Relaxed surfaces of Ni7Si (Fm-3m)

Miller indices refer to the conventional cell with roughly a = 7.0 Å. A slab's termination, or an adsorbate's site, needn't be the most stable one. Unless it was free, the lattice is the bulk crystal's, which may come from another functional.

A (111) slab (14 Ni and 2 Si atoms, net moment 6.2 μB), relaxed in RPBE with the first 8 atoms held:
16
Lattice="5.011 0 0 -2.5055 4.3397 0 0 0 20.1172" pbc="T T F"
Ni 0 0 5.741
Ni 2.506 0.017 5.788
Ni 1.268 2.161 5.788
Ni 3.743 2.161 5.788
Ni 0 1.447 7.786
Si 2.506 1.447 7.786
Ni -1.253 3.616 7.786
Ni 1.253 3.616 7.786
Ni 1.258 0.726 9.819
Ni 3.753 0.726 9.819
Ni 0 2.893 9.842
Ni 2.506 2.887 9.819
Si 0 0 11.808
Ni -1.252 2.17 11.869
Ni 1.252 2.17 11.869
Ni 0 4.338 11.869

A (111) slab with C added as an adsorbate (1 C, 14 Ni and 2 Si atoms, net moment 3.5 μB), relaxed in RPBE with the first 8 atoms held:
17
Lattice="5.011 0 0 -2.5055 4.3397 0 0 0 20.1172" pbc="T T F"
Ni -1.251 2.171 5.744
Ni 1.251 2.171 5.744
Ni 0 4.337 5.744
Si 0 0 5.799
Ni 1.253 0.723 7.786
Ni 3.758 0.723 7.786
Ni 0 2.893 7.786
Ni 2.506 2.893 7.786
Ni 0 1.44 9.844
Si 2.506 1.447 9.787
Ni -1.259 3.62 9.844
Ni 1.259 3.62 9.844
Ni 0 0 11.877
Ni -1.239 2.178 11.898
Ni 1.239 2.178 11.898
Ni 0 4.324 11.898
C 2.506 1.447 12.9

A (111) slab with C added as an adsorbate (1 C, 14 Ni and 2 Si atoms, net moment 3.3 μB), relaxed in RPBE with the first 8 atoms held:
17
Lattice="5.011 0 0 -2.5055 4.3397 0 0 0 20.1172" pbc="T T F"
Ni -1.251 2.171 5.744
Ni 1.251 2.171 5.744
Ni 0 4.337 5.744
Si 0 0 5.799
Ni 1.253 0.723 7.786
Ni 3.758 0.723 7.786
Ni 0 2.893 7.786
Ni 2.506 2.893 7.786
Ni 0.011 1.443 9.82
Si 2.492 1.439 9.82
Ni -1.25 3.627 9.82
Ni 1.256 3.618 9.849
Ni 3.648 2.106 11.755
Ni 1.178 2.158 11.932
Ni -0.048 4.28 11.932
Ni 2.426 4.294 11.997
C 1.216 0.702 12.941

A (111) slab with C added as an adsorbate (1 C, 14 Ni and 2 Si atoms, net moment 3.8 μB), relaxed in RPBE with the first 8 atoms held:
17
Lattice="5.011 0 0 -2.5055 4.3397 0 0 0 20.1172" pbc="T T F"
Ni -1.251 2.171 5.744
Ni 1.251 2.171 5.744
Ni 0 4.337 5.744
Si 0 0 5.799
Ni 1.253 0.723 7.786
Ni 3.758 0.723 7.786
Ni 0 2.893 7.786
Ni 2.506 2.893 7.786
Ni -0.015 1.44 9.845
Si 2.508 1.445 9.835
Ni -1.252 3.616 9.805
Ni 1.251 3.632 9.845
Ni 1.35 2.114 11.786
Ni -1.171 2.094 11.943
Ni 0.106 4.306 11.943
Ni -2.451 4.308 11.98
C -1.161 3.564 12.946
